Relaxed point defects in GeMg6Se8 (Fm-3m)

Each is one defect in a periodic cell, named by the atoms that it adds and removes. Nearby atoms may have rearranged, and its site needn't be the most stable one. Unless it was free, the lattice is the bulk crystal's, which may come from another functional.

One interstitial Ag atom (AgGe4Mg24Se32), relaxed in r2SCAN+rVV10 with the lattice free:
61
Lattice="0 0 -10.8679 10.8679 0 0 0 -10.8679 0" pbc="T T T"
Se 0.036 -10.847 -8.287
Se 5.47 -5.413 -8.287
Mg 2.732 -10.847 -8.157
Mg 8.209 -10.847 -8.157
Mg 0.036 -8.127 -8.176
Se 2.759 -8.135 -8.184
Mg 5.47 -8.108 -8.157
Se 8.182 -8.135 -8.184
Mg 2.751 -5.413 -8.176
Mg 8.19 -5.413 -8.176
Mg 0.036 -2.698 -8.176
Se 2.759 -2.69 -8.184
Mg 5.47 -2.717 -8.157
Se 8.182 -2.69 -8.184
Se 5.47 -10.847 -8.094
Se 0.036 -5.413 -8.046
Se 2.862 -10.847 -5.461
Ge 5.47 -10.847 -5.461
Se 8.078 -10.847 -5.461
Se 5.47 -8.239 -5.461
Mg 2.751 -8.127 -5.461
Mg 8.19 -8.127 -5.461
Se 0.036 -7.998 -5.461
Ge 0.036 -5.413 -5.461
Se 2.622 -5.413 -5.461
Se 8.319 -5.413 -5.461
Se 0.036 -2.827 -5.461
Mg 2.751 -2.698 -5.461
Mg 8.19 -2.698 -5.461
Se 5.47 -2.587 -5.461
Se 0.036 -5.413 -2.876
Mg 2.732 -10.847 -2.766
Se 5.47 -10.847 -2.828
Mg 8.209 -10.847 -2.766
Mg 5.47 -8.108 -2.766
Mg 5.47 -2.717 -2.766
Mg 0.036 -8.127 -2.746
Se 2.759 -8.135 -2.739
Se 8.182 -8.135 -2.739
Mg 2.751 -5.413 -2.746
Mg 8.19 -5.413 -2.746
Mg 0.036 -2.698 -2.746
Se 2.759 -2.69 -2.739
Se 8.182 -2.69 -2.739
Se 0.036 -10.847 -2.635
Se 5.47 -5.413 -2.635
Ge 0.036 -10.847 -0.027
Se 2.67 -10.847 -0.027
Ag 5.47 -10.847 -0.027
Se 8.271 -10.847 -0.027
Se 0.036 -8.239 -0.027
Mg 2.732 -8.108 -0.027
Mg 8.209 -8.108 -0.027
Se 5.47 -8.046 -0.027
Se 2.862 -5.413 -0.027
Ge 5.47 -5.413 -0.027
Se 8.078 -5.413 -0.027
Se 5.47 -2.78 -0.027
Mg 2.732 -2.717 -0.027
Mg 8.209 -2.717 -0.027
Se 0.036 -2.587 -0.027
